Relaxed structures from a DFT study of NEt3 adsorbed on α-cristobalite SiO2(101) with 2.4 OSiMe3 and 2.4 OH per nm²

They can include metastable forms and reference structures, such as a clean host or a free molecule. Learned potentials proposed many of the starting structures, and made any amorphous part.

A slab (C18H63NO64Si36), relaxed in r2SCAN+rVV10 with the first 40 atoms held:
182
Lattice="12.8567 0 0 -2.0524 12.6918 0 0 0 33" pbc="T T F"
H 7.08 2.814 5
H 3.353 5.987 5
H -0.375 9.16 5
H 8.755 12.333 5
H 1.73 0.184 5.474
H 10.859 3.357 5.474
H 7.132 6.53 5.474
H 3.405 9.703 5.474
O 5.86 1.102 6.332
O 2.133 4.275 6.332
O 11.262 7.448 6.332
O 7.535 10.621 6.332
Si 6.589 2.542 6.355
Si 2.862 5.715 6.355
Si -0.866 8.888 6.355
Si 8.264 12.061 6.355
Si 2.254 0.294 6.843
O 9.267 0.518 6.773
Si 11.383 3.467 6.843
O 5.539 3.691 6.773
Si 7.656 6.64 6.843
O 1.812 6.864 6.773
Si 3.929 9.813 6.843
O 10.941 10.037 6.773
O 0 2.816 6.898
O 9.129 5.989 6.898
O 5.402 9.162 6.898
O 1.675 12.335 6.898
Si 5.232 0.017 7.345
O 2.383 1.84 7.29
Si 1.505 3.19 7.345
O 11.512 5.013 7.29
Si 10.634 6.363 7.345
O 7.785 8.186 7.29
Si 6.907 9.536 7.345
O 4.058 11.358 7.29
O 7.806 2.577 7.414
O 4.078 5.75 7.414
O 0.351 8.923 7.414
O 9.48 12.096 7.414
Si 9.102 1.722 7.834
Si 5.372 4.889 7.846
Si 1.653 8.063 7.848
Si 10.778 11.242 7.836
O 10.411 2.669 7.865
O 6.682 5.837 7.866
O 2.953 9.022 7.864
O -0.772 12.191 7.865
O 5.266 0.65 8.83
O 1.555 3.807 8.845
O 10.677 6.988 8.841
O 6.924 10.14 8.859
O 8.88 1.122 9.311
O 5.134 4.272 9.317
O 1.499 7.449 9.334
O 10.568 10.645 9.315
O 0.599 1.8 10.21
O 9.62 5.005 10.154
Si 4.946 0.153 10.33
Si 1.189 3.298 10.333
Si 10.278 6.472 10.32
O 5.969 8.195 10.295
O 2.329 11.331 10.26
Si 6.594 9.682 10.385
O 11.152 0.609 10.542
O 7.362 3.681 10.596
O -0.006 10.178 10.57
Si 9.649 1.157 10.725
Si -1.535 10.649 10.738
Si 5.863 4.27 10.758
O 3.701 6.943 10.788
Si 2.177 7.464 10.803
O 3.808 1.096 10.988
O 0.063 4.251 10.996
O 9.182 7.444 11
O 5.535 10.687 11.091
O 6.276 0.257 11.226
Si 12.602 0.853 11.208
Si 8.832 4.024 11.177
Si 1.449 10.39 11.243
O 9.687 2.661 11.332
O 2.469 3.334 11.309
O 11.576 6.472 11.278
Si 5.21 7.215 11.345
O 7.942 9.723 11.285
O 5.968 5.77 11.351
O 2.157 8.956 11.424
O -1.552 12.132 11.398
O 8.87 0.201 11.748
O 10.553 9.613 11.694
O 5.031 3.322 11.769
O 1.312 6.481 11.752
Si 3.683 2.439 11.888
Si -0.047 5.613 11.867
Si 9.152 8.818 11.855
Si 5.421 12.088 11.888
O 12.48 1.507 12.688
O 8.739 4.692 12.65
H 8.229 5.506 12.719
O 1.354 11.027 12.732
H 12.162 2.413 12.755
O 5.311 7.914 12.773
H 1.021 11.927 12.804
H 3.526 5.762 12.919
H 7.454 2.343 13.228
O 3.407 1.994 13.403
O -0.304 5.218 13.41
O 8.998 8.476 13.422
O 5.155 11.959 13.473
H -1.161 8.238 13.65
H 4.874 7.652 13.658
H 9.664 11.579 13.728
H 5.851 2.056 13.889
H 2.874 4.514 13.944
C 3.586 5.34 13.919
H 0.538 7.996 14.019
C 6.913 2.04 14.127
H 4.588 4.938 14.066
H 6.774 10.558 14.113
H 9.917 0.738 14.153
H 2.807 8.835 14.153
H 11.012 10.609 14.319
C -0.474 7.856 14.408
H 9.564 6.264 14.51
C 9.993 10.931 14.543
Si 7.515 0.374 14.689
H 0.981 3.349 14.677
H 2.201 6.741 14.723
H 6.525 8.943 14.706
H 10.067 4.606 14.832
Si -0.818 6.053 14.763
Si 8.88 9.453 14.769
H -0.044 12.131 14.801
H 0.423 1.692 14.875
H 7.108 2.806 14.883
C 7.084 9.861 14.887
Si 2.884 1.753 14.957
C 3.194 6.361 14.97
H 4.147 9.592 14.976
H 1.708 12.098 14.996
C 9.334 0.564 15.059
C 10.254 5.652 15.086
H 6.66 6.512 15.147
N 4.115 7.51 15.079
C 3.396 8.803 15.074
C 1.168 2.415 15.209
H -0.568 8.488 15.293
C 0.799 12.616 15.302
H 10.022 11.54 15.451
H 7.715 12.404 15.581
H 9.457 1.444 15.699
H 6.798 10.27 15.857
H 4.03 3.676 16.035
H 5.646 5.317 15.965
H 3.107 5.879 15.952
C 6.074 6.316 16.049
H 5.068 2.249 16.079
H 10.036 5.787 16.147
H 1.926 9.972 16.12
H 3.502 12.396 16.075
C 4.037 2.592 16.16
H 1.146 5.3 16.179
C 5.004 7.377 16.242
C 4.582 12.455 16.213
H 1.013 2.603 16.275
C 0.078 5.462 16.291
C 9.353 8.558 16.332
C 2.504 9.06 16.281
H 1.795 8.244 16.437
H 10.386 8.217 16.364
H 5.474 8.347 16.41
H 0.666 12.458 16.376
H 8.704 7.702 16.519
H 4.935 11.462 16.497
H -0.368 4.529 16.64
H 6.751 6.309 16.906
H 6.825 0.435 17.055
H -0.07 6.208 17.079
H 4.417 7.147 17.144
H 3.693 2.377 17.176
H 3.084 9.188 17.196
H 9.212 9.265 17.157

A slab (C18H63NO64Si36), relaxed in r2SCAN+rVV10 with the first 40 atoms held:
182
Lattice="12.8567 0 0 -2.0524 12.6918 0 0 0 33" pbc="T T F"
H 7.08 2.814 5
H 3.353 5.987 5
H -0.375 9.16 5
H 8.755 12.333 5
H 1.73 0.184 5.474
H 10.859 3.357 5.474
H 7.132 6.53 5.474
H 3.405 9.703 5.474
O 5.86 1.102 6.332
O 2.133 4.275 6.332
O 11.262 7.448 6.332
O 7.535 10.621 6.332
Si 6.589 2.542 6.355
Si 2.862 5.715 6.355
Si -0.866 8.888 6.355
Si 8.264 12.061 6.355
Si 2.254 0.294 6.843
O 9.267 0.518 6.773
Si 11.383 3.467 6.843
O 5.539 3.691 6.773
Si 7.656 6.64 6.843
O 1.812 6.864 6.773
Si 3.929 9.813 6.843
O 10.941 10.037 6.773
O 0 2.816 6.898
O 9.129 5.989 6.898
O 5.402 9.162 6.898
O 1.675 12.335 6.898
Si 5.232 0.017 7.345
O 2.383 1.84 7.29
Si 1.505 3.19 7.345
O 11.512 5.013 7.29
Si 10.634 6.363 7.345
O 7.785 8.186 7.29
Si 6.907 9.536 7.345
O 4.058 11.358 7.29
O 7.806 2.577 7.414
O 4.078 5.75 7.414
O 0.351 8.923 7.414
O 9.48 12.096 7.414
Si 9.102 1.721 7.843
Si 1.65 8.07 7.831
Si 10.779 11.238 7.845
O 10.412 2.668 7.866
Si 5.375 4.888 7.855
O 6.681 5.842 7.865
O 2.957 9.017 7.865
O -0.773 12.191 7.865
O 5.283 0.654 8.832
O 10.675 6.986 8.835
O 6.957 10.145 8.846
O 1.496 3.803 8.851
O 8.882 1.138 9.33
O 5.18 4.292 9.345
O 1.43 7.473 9.306
O 10.586 10.64 9.331
O 9.643 5.007 10.209
O 2.199 11.38 10.185
Si 4.885 0.172 10.32
O 0.509 1.849 10.287
Si 10.277 6.492 10.318
O 5.966 8.179 10.266
Si 6.577 9.672 10.344
Si 1.125 3.342 10.357
O 3.679 6.943 10.602
O 11.095 0.591 10.654
O 7.367 3.757 10.739
Si 2.175 7.5 10.731
O -0.054 10.126 10.705
Si 9.59 1.153 10.78
Si 5.85 4.303 10.822
Si -1.575 10.649 10.789
O 3.774 1.162 10.946
O 9.157 7.474 10.943
O 0.029 4.318 11.046
O 5.46 10.659 10.964
Si 1.446 10.406 11.238
O 6.176 0.19 11.283
Si 12.558 0.859 11.283
O 2.439 3.399 11.284
Si 8.862 4.06 11.275
O 11.572 6.552 11.274
Si 5.129 7.217 11.267
O 2.237 9.001 11.339
O 7.87 9.728 11.309
O 9.642 2.649 11.407
O 5.897 5.807 11.422
O -1.559 12.148 11.411
O 1.336 6.54 11.704
O 10.454 9.658 11.75
O 8.763 0.186 11.764
O 4.994 3.351 11.805
Si 3.63 2.484 11.876
Si -0.041 5.714 11.872
Si 9.084 8.808 11.858
Si 5.353 12.004 11.86
O 8.881 4.753 12.742
O 1.491 11.047 12.728
O 12.481 1.462 12.788
H 8.6 5.673 12.803
O 5.018 7.855 12.753
H 4.672 8.748 12.843
H 12.046 2.311 12.913
H 0.996 11.857 12.883
O 3.299 2.03 13.373
O 8.846 8.348 13.381
H 0.427 8.609 13.406
O 5.132 11.586 13.394
H 7.283 1.886 13.495
O -0.222 5.487 13.454
H 8.762 11.444 13.772
H 5.58 1.623 13.859
H -1.235 8.31 13.915
H 2.663 6.804 14.041
H -0.788 12.482 14.079
H 0.917 3.556 14.187
C -0.191 8.244 14.228
H 10.34 10.807 14.247
C 6.586 1.541 14.266
H 6.768 5.655 14.432
H 6.199 9.732 14.511
H 5.651 4.314 14.644
C 9.294 10.89 14.551
Si 0.283 6.502 14.691
Si 2.543 1.775 14.828
H 9.242 2.792 14.77
Si 8.6 9.181 14.811
Si 4.973 12.508 14.782
C 1.932 0.018 14.914
C 2.133 6.405 14.909
H 0.668 11.958 14.964
H 9.428 0.318 15.101
H 6.688 2.237 15.105
C 1.097 2.926 15.057
H 10.647 3.806 15.113
C 6.003 5.244 15.093
H 2.486 5.385 15.074
H 5.177 5.958 15.105
H 6.432 8.077 15.069
H -0.043 8.934 15.064
H 8.613 5.134 15.215
C 6.782 9.104 15.185
H 2.762 11.511 15.23
H 0.183 2.363 15.253
C 9.746 3.367 15.547
H 9.26 11.489 15.463
C 6.575 12.605 15.722
H 2.43 7.002 15.777
C 3.694 11.606 15.788
H -0.721 12.605 15.823
H 1.276 3.584 15.908
H 4.055 10.595 15.997
H 4.153 3.131 16.116
C 8.828 4.468 16.05
H 11.182 6.024 16.107
H 10.592 8.36 16.062
H 6.902 11.648 16.126
H 4.622 1.435 16.164
C 3.769 2.11 16.183
C -0.595 5.964 16.237
C 9.511 8.337 16.192
H 6.576 9.415 16.212
H 10.052 2.684 16.341
H 9.198 7.298 16.302
H -0.349 4.94 16.518
C 6.518 5.006 16.505
H 8.486 0.605 16.558
N 7.555 3.976 16.581
H 3.483 12.088 16.745
H 9.343 5.074 16.819
H 6.881 5.957 16.943
H 5.684 4.683 17.131
H -0.326 6.619 17.07
H 9.277 8.847 17.131
H 3.276 2.003 17.154
H 6.572 1.688 17.75
H 8.686 2.968 17.993
C 7.731 3.497 17.951
C 6.634 2.554 18.413
H 5.653 3.029 18.426
H 7.82 4.35 18.651
H 6.844 2.2 19.424

A slab (C18H63NO64Si36), relaxed in r2SCAN+rVV10 with the first 40 atoms held:
182
Lattice="12.8567 0 0 -2.0524 12.6918 0 0 0 33" pbc="T T F"
H 7.08 2.814 5
H 3.353 5.987 5
H -0.375 9.16 5
H 8.755 12.333 5
H 1.73 0.184 5.474
H 10.859 3.357 5.474
H 7.132 6.53 5.474
H 3.405 9.703 5.474
O 5.86 1.102 6.332
O 2.133 4.275 6.332
O 11.262 7.448 6.332
O 7.535 10.621 6.332
Si 6.589 2.542 6.355
Si 2.862 5.715 6.355
Si -0.866 8.888 6.355
Si 8.264 12.061 6.355
Si 2.254 0.294 6.843
O 9.267 0.518 6.773
Si 11.383 3.467 6.843
O 5.539 3.691 6.773
Si 7.656 6.64 6.843
O 1.812 6.864 6.773
Si 3.929 9.813 6.843
O 10.941 10.037 6.773
O 0 2.816 6.898
O 9.129 5.989 6.898
O 5.402 9.162 6.898
O 1.675 12.335 6.898
Si 5.232 0.017 7.345
O 2.383 1.84 7.29
Si 1.505 3.19 7.345
O 11.512 5.013 7.29
Si 10.634 6.363 7.345
O 7.785 8.186 7.29
Si 6.907 9.536 7.345
O 4.058 11.358 7.29
O 7.806 2.577 7.414
O 4.078 5.75 7.414
O 0.351 8.923 7.414
O 9.48 12.096 7.414
Si 9.11 1.722 7.838
Si 5.378 4.895 7.838
Si 1.647 8.066 7.837
O 10.408 2.679 7.864
O 6.682 5.848 7.865
O 2.955 9.015 7.866
Si 10.777 11.234 7.851
O -0.774 12.187 7.867
O 5.257 0.651 8.836
O 10.66 7.009 8.828
O 6.926 10.151 8.848
O 1.513 3.784 8.857
O 8.95 1.1 9.311
O 5.189 4.297 9.32
O 1.433 7.451 9.31
O 10.574 10.62 9.332
O 9.745 5.022 10.241
O 5.95 8.166 10.24
O 2.124 11.377 10.162
Si 4.84 0.151 10.315
Si 10.32 6.529 10.331
Si 6.548 9.664 10.342
O 0.536 1.877 10.368
Si 1.168 3.361 10.386
O 7.45 3.805 10.633
O 3.683 6.901 10.589
Si 2.191 7.492 10.732
O -0.086 10.023 10.697
O 11.156 0.563 10.75
Si 9.646 1.123 10.768
Si 5.925 4.3 10.754
Si -1.586 10.624 10.792
O 3.744 1.133 10.982
O 0.107 4.39 11.04
O 9.191 7.483 10.991
O 5.43 10.624 11.013
Si 8.932 4.042 11.245
O 11.643 6.634 11.241
Si 5.134 7.185 11.238
Si 1.411 10.365 11.208
O 6.135 0.159 11.272
O 2.515 3.427 11.28
O 2.285 9.009 11.292
O 7.84 9.711 11.301
Si 12.632 0.857 11.373
O 9.678 2.623 11.362
O 5.93 5.79 11.401
O -1.484 12.126 11.383
O 8.74 0.171 11.694
O 5.117 3.285 11.704
Si 3.71 2.5 11.848
O 1.372 6.595 11.781
O 10.403 9.704 11.8
Si -0.012 5.763 11.882
Si 9.05 8.822 11.896
Si 5.333 12.01 11.851
O 8.911 4.658 12.744
O 5.027 7.821 12.729
O 1.431 10.979 12.707
O -0.226 1.515 12.835
H 4.591 8.675 12.809
H 8.463 5.499 12.869
H 0.933 11.787 12.863
H 9.066 11.853 12.96
O 3.497 2.15 13.408
O -0.285 5.52 13.444
O 8.76 8.41 13.419
O 5.113 11.694 13.415
H 6.32 2.072 13.457
H 3.572 5.291 13.466
H -0.152 8.643 13.646
H 12.504 1.027 13.693
H 8.043 1.855 13.739
H 10 0.201 13.83
H 7.72 11.152 13.833
C 8.469 11.941 13.867
H 5.11 4.607 14.002
H 6.751 6.084 13.971
H 11.022 8.217 13.968
C 7.055 1.74 14.193
H 6.15 9.636 14.193
H 1.909 0.039 14.263
H 0.897 3.78 14.277
C 4.074 4.786 14.296
H -0.962 11.162 14.301
C -0.828 8.188 14.377
H 4.3 0.094 14.56
H 10.842 2.549 14.7
Si 3.274 3.162 14.719
H 2.162 7.064 14.669
Si 4.715 12.662 14.716
C 7.38 6.298 14.838
Si -0.238 6.477 14.802
Si 7.979 8.058 14.84
H 8.175 5.554 14.903
C -0.473 11.918 14.918
H 1.072 2.201 15
H 7.016 2.431 15.039
C 1.451 3.222 15.029
H 9.979 10.93 14.958
H 2.812 11.168 14.97
H 4.084 5.475 15.141
C 6.536 9.196 15.11
C 9.338 11.802 15.095
C 2.968 12.232 15.159
H -0.808 8.82 15.269
N 12.258 0.276 15.362
H 9.62 1.472 15.393
H 0.406 11.457 15.367
C 1.493 6.702 15.454
C 10.5 2.068 15.62
H 5.715 8.653 15.586
H 10.551 5.433 15.679
H 6.742 6.165 15.716
H 6.824 10.012 15.77
H 1.924 5.799 15.881
H 1.23 3.639 16.015
C 11.568 5.579 16.049
H 8.736 11.599 15.995
C -1.401 12.482 15.971
H 6.8 12.254 16.088
H 5.122 2.278 16.174
H 11.993 4.589 16.224
H 1.466 7.465 16.239
H 10.002 7.607 16.23
C 5.724 12.297 16.242
H 2.766 12.429 16.213
C 11.608 1.25 16.259
C 4.056 2.482 16.268
H 10.187 2.85 16.314
C 9.146 8.275 16.275
H 9.514 9.297 16.365
H 1.137 0.627 16.477
H 3.561 1.572 16.61
H 12.389 1.933 16.597
H 5.403 11.367 16.713
H -1.623 11.731 16.747
H 7.579 0.415 16.952
H 11.518 6.099 17.009
H 3.929 3.237 17.05
H 11.228 0.73 17.155
H 8.594 8.045 17.192

A slab (C18H63NO64Si36), relaxed in r2SCAN+rVV10 with the first 40 atoms held:
182
Lattice="12.8567 0 0 -2.0524 12.6918 0 0 0 33" pbc="T T F"
H 7.08 2.814 5
H 3.353 5.987 5
H -0.375 9.16 5
H 8.755 12.333 5
H 1.73 0.184 5.474
H 10.859 3.357 5.474
H 7.132 6.53 5.474
H 3.405 9.703 5.474
O 5.86 1.102 6.332
O 2.133 4.275 6.332
O 11.262 7.448 6.332
O 7.535 10.621 6.332
Si 6.589 2.542 6.355
Si 2.862 5.715 6.355
Si -0.866 8.888 6.355
Si 8.264 12.061 6.355
Si 2.254 0.294 6.843
O 9.267 0.518 6.773
Si 11.383 3.467 6.843
O 5.539 3.691 6.773
Si 7.656 6.64 6.843
O 1.812 6.864 6.773
Si 3.929 9.813 6.843
O 10.941 10.037 6.773
O 0 2.816 6.898
O 9.129 5.989 6.898
O 5.402 9.162 6.898
O 1.675 12.335 6.898
Si 5.232 0.017 7.345
O 2.383 1.84 7.29
Si 1.505 3.19 7.345
O 11.512 5.013 7.29
Si 10.634 6.363 7.345
O 7.785 8.186 7.29
Si 6.907 9.536 7.345
O 4.058 11.358 7.29
O 7.806 2.577 7.414
O 4.078 5.75 7.414
O 0.351 8.923 7.414
O 9.48 12.096 7.414
Si 9.109 1.719 7.847
Si 5.376 4.896 7.835
Si 1.647 8.068 7.834
Si 10.775 11.234 7.85
O 10.409 2.676 7.863
O 6.683 5.844 7.864
O 2.957 9.015 7.865
O -0.773 12.184 7.866
O 5.259 0.644 8.84
O 10.687 6.997 8.828
O 6.96 10.15 8.848
O 1.511 3.782 8.864
O 8.962 1.113 9.335
O 5.154 4.298 9.311
O 1.425 7.47 9.31
O 10.546 10.625 9.328
O 9.786 4.97 10.226
O 5.974 8.145 10.191
O 2.132 11.361 10.161
Si 4.853 0.133 10.319
O 0.57 1.846 10.34
Si 10.344 6.485 10.317
Si 6.574 9.638 10.33
Si 1.188 3.338 10.395
O 7.442 3.83 10.545
O 3.686 6.943 10.559
Si 5.915 4.303 10.73
Si 2.188 7.508 10.727
O -0.107 10.03 10.656
O 11.149 0.617 10.821
Si 9.624 1.131 10.812
Si -1.612 10.609 10.786
O 9.187 7.426 10.944
O 3.764 1.108 11.007
O 5.449 10.597 10.986
O 0.126 4.344 11.093
Si 8.893 4.055 11.223
O 11.653 6.591 11.245
Si 5.142 7.195 11.205
Si 1.376 10.376 11.203
O 6.155 0.13 11.269
O 2.541 3.398 11.286
O 2.236 9.013 11.329
O 7.84 9.651 11.327
Si 12.656 0.871 11.386
O 9.588 2.62 11.442
O 5.907 5.786 11.386
O -1.524 12.103 11.4
O 8.748 0.135 11.733
O 5.151 3.265 11.688
O 1.396 6.561 11.747
O 10.4 9.645 11.772
Si 3.744 2.485 11.859
Si 0.01 5.743 11.895
Si 9.06 8.745 11.877
Si 5.338 11.962 11.852
O 8.785 4.741 12.689
H 8.479 5.653 12.729
O 5.045 7.855 12.684
O 1.33 11.034 12.685
O -0.1 1.571 12.818
H 4.727 8.762 12.754
H 0.842 11.859 12.776
H 9.129 11.967 13.024
H -0.055 8.708 13.261
O 3.58 2.154 13.428
O 8.793 8.234 13.376
O 5.085 11.58 13.397
O -0.232 5.607 13.482
H 4.092 5.283 13.604
H 12.453 1.247 13.723
H 6.24 1.963 13.662
H 7.968 1.673 13.79
H 11.206 8.355 13.91
H 8.722 10.536 13.943
H 10.098 1.32 14.036
C 8.695 11.621 13.96
H 7.65 11.921 13.976
H 5.519 4.396 14.141
H 2.442 7.202 14.139
H 1.258 4.107 14.239
C -0.59 8.371 14.152
C 7.018 1.567 14.319
C 4.502 4.681 14.418
H 11.451 3.442 14.473
H 6.48 9.753 14.631
H 2.17 12.641 14.598
H 9.71 3.554 14.691
H 7.272 5.742 14.678
Si 0.064 6.72 14.694
Si 4.65 12.467 14.746
Si 3.488 3.157 14.761
H 1.164 2.514 14.939
Si 8.25 8.012 14.933
H 5.797 8.151 14.895
H -0.427 9.127 14.925
H 2.704 10.997 14.944
C 10.473 1.59 15.024
C 1.684 3.469 15.01
C 1.881 6.95 15.041
C 10.617 3.096 15.088
H 8.982 5.629 15.109
N 11.74 0.862 15.213
H 7.073 2.208 15.202
C 6.601 8.825 15.191
H 10.458 11.628 15.154
C 2.888 12.051 15.165
C 9.474 12.101 15.162
H 4.561 5.325 15.299
C 8.065 6.195 15.276
H 2.346 6.079 15.498
H 1.988 7.789 15.737
H 9.73 1.245 15.761
H 1.453 0.496 15.905
H 9.817 9.711 15.902
H 1.473 3.91 15.986
H 6.729 11.839 16.037
H 10.757 3.457 16.107
H 11.024 5.91 16.097
C 9.497 8.698 16.139
H 8.969 11.774 16.09
C -0.764 6.076 16.234
H 10.389 8.077 16.195
C 5.662 11.948 16.226
H 2.706 12.214 16.229
H 5.187 2.075 16.261
C 4.135 2.348 16.309
H 7.784 6.076 16.327
H 6.482 9.056 16.252
C 12.353 1.212 16.503
H -0.319 2.284 16.501
H -0.32 5.126 16.535
H 3.562 1.464 16.586
H 5.292 11.003 16.626
C 0.797 0.475 16.779
H 7.589 0.014 17.007
H 4.019 3.079 17.115
H -0.632 6.782 17.058
H 9.043 8.717 17.134
H -1.416 12.125 17.055
H 11.632 1.008 17.314
H 1.321 0.959 17.605

A slab (C12H48O64Si36), relaxed in r2SCAN+rVV10 with the first 40 atoms held:
160
Lattice="12.8567 0 0 -2.0524 12.6918 0 0 0 29" pbc="T T F"
H 7.08 2.814 5
H 3.353 5.987 5
H -0.375 9.16 5
H 8.755 12.333 5
H 1.73 0.184 5.474
H 10.859 3.357 5.474
H 7.132 6.53 5.474
H 3.405 9.703 5.474
O 5.86 1.102 6.332
O 2.133 4.275 6.332
O 11.262 7.448 6.332
O 7.535 10.621 6.332
Si 6.589 2.542 6.355
Si 2.862 5.715 6.355
Si -0.866 8.888 6.355
Si 8.264 12.061 6.355
Si 2.254 0.294 6.843
O 9.267 0.518 6.773
Si 11.383 3.467 6.843
O 5.539 3.691 6.773
Si 7.656 6.64 6.843
O 1.812 6.864 6.773
Si 3.929 9.813 6.843
O 10.941 10.037 6.773
O 0 2.816 6.898
O 9.129 5.989 6.898
O 5.402 9.162 6.898
O 1.675 12.335 6.898
Si 5.232 0.017 7.345
O 2.383 1.84 7.29
Si 1.505 3.19 7.345
O 11.512 5.013 7.29
Si 10.634 6.363 7.345
O 7.785 8.186 7.29
Si 6.907 9.536 7.345
O 4.058 11.358 7.29
O 7.806 2.577 7.414
O 4.078 5.75 7.414
O 0.351 8.923 7.414
O 9.48 12.096 7.414
Si 9.103 1.722 7.84
Si 1.649 8.068 7.834
Si 10.778 11.237 7.847
O 10.412 2.669 7.866
Si 5.376 4.889 7.854
O 6.68 5.844 7.865
O 2.956 9.017 7.866
O -0.773 12.19 7.866
O 5.275 0.653 8.829
O 1.533 3.805 8.846
O 10.682 6.979 8.837
O 6.925 10.146 8.85
O 8.884 1.139 9.324
O 5.183 4.293 9.344
O 1.423 7.468 9.309
O 10.582 10.641 9.334
O 9.57 5.061 10.238
O 2.148 11.413 10.215
Si 4.843 0.203 10.316
O 0.468 1.88 10.255
Si 1.103 3.364 10.34
Si 10.238 6.532 10.321
O 5.888 8.231 10.3
Si 6.523 9.716 10.357
O 3.638 6.92 10.648
O 11.083 0.587 10.676
Si 2.141 7.507 10.749
O -0.084 10.111 10.736
Si 9.588 1.179 10.774
O 7.341 3.749 10.79
Si 5.831 4.321 10.829
Si -1.595 10.67 10.8
O 3.732 1.22 10.894
O -0.007 4.377 10.941
O 9.133 7.565 10.88
O 5.421 10.725 10.979
O 6.125 0.249 11.291
Si 12.555 0.881 11.272
O 2.364 3.409 11.342
Si 8.84 4.077 11.303
O 11.509 6.577 11.313
Si 5.091 7.227 11.291
O 2.229 9.017 11.329
O 7.812 9.775 11.327
Si 1.417 10.411 11.258
O 9.661 2.684 11.373
O 5.897 5.834 11.406
O -1.543 12.181 11.387
O 1.269 6.588 11.735
O 8.728 0.249 11.762
O 4.939 3.4 11.809
Si -0.088 5.717 11.848
Si 9.038 8.857 11.848
O 10.397 9.732 11.784
Si 3.594 2.505 11.874
Si 5.313 12.078 11.863
O 12.504 1.489 12.776
O 8.879 4.714 12.795
O 4.985 7.831 12.792
O 1.46 11.02 12.76
H 12.122 2.363 12.902
H 8.529 5.601 12.922
H 4.607 8.708 12.904
H 1.01 11.853 12.927
O 8.791 8.334 13.348
O 3.323 1.984 13.363
O -0.26 5.349 13.403
O 5.093 11.735 13.418
H 7.463 2.125 13.47
H 0.205 8.489 13.628
H 5.764 1.837 13.849
H 11.379 8.078 13.964
C 6.777 1.766 14.243
H 9.257 11.294 14.197
H 1.002 3.536 14.322
H 2.447 6.704 14.261
C -0.464 8.037 14.366
H 6.317 9.94 14.401
H -0.63 12.4 14.362
H 9.689 0.447 14.591
Si 0.061 6.29 14.749
H 10.631 10.321 14.72
Si 7.255 0.043 14.755
Si 2.675 1.775 14.874
Si 8.571 8.994 14.863
C 9.586 10.555 14.933
H 6.23 8.296 15.033
H 0.955 11.964 15.043
H 6.86 2.459 15.084
C 1.147 2.807 15.118
C 1.889 6.306 15.113
C 6.752 9.251 15.126
C 0.136 12.682 15.092
H 0.257 2.177 15.158
H 2.293 5.322 15.349
H -0.424 8.665 15.26
C 9.005 0.13 15.381
H 3.055 11.926 15.68
H 10.885 5.426 15.839
H 7.311 11.877 15.784
H 9.541 11.029 15.916
H 4.272 3.321 15.953
H 8.718 6.781 15.956
H 2.087 6.96 15.967
C 4.088 11.963 16.027
H 4.822 1.656 16.145
C 3.941 2.295 16.135
H 1.221 3.351 16.061
C 11.93 5.537 16.133
H 10.243 7.656 16.127
C 9.16 7.766 16.126
H 6.561 9.644 16.128
H -0.327 12.576 16.079
H 9.059 0.876 16.179
H 4.408 10.935 16.216
H -0.55 4.546 16.386
H -0.893 6.151 17.036
H 4.111 12.501 16.977
H 3.492 2.263 17.131
H 8.857 8.092 17.125

The free adsorbate (C6H15N), relaxed in r2SCAN+rVV10:
22
C6H15N
C 2.095 -0.894 0.663
C 1.069 0.216 0.819
N 0.141 0.282 -0.298
C -0.733 -0.889 -0.409
C -0.371 -1.775 -1.593
C -0.569 1.553 -0.38
C -1.459 1.907 0.814
H 1.623 -1.877 0.662
H 2.805 -0.872 1.492
H 2.644 -0.78 -0.273
H 0.547 0.086 1.786
H 1.585 1.18 0.87
H -1.77 -0.557 -0.52
H -0.706 -1.475 0.52
H 0.652 -2.141 -1.511
H -0.447 -1.21 -2.523
H -1.042 -2.636 -1.656
H -1.171 1.532 -1.293
H 0.178 2.34 -0.52
H -1.988 2.844 0.628
H -0.873 2.033 1.725
H -2.207 1.133 0.999
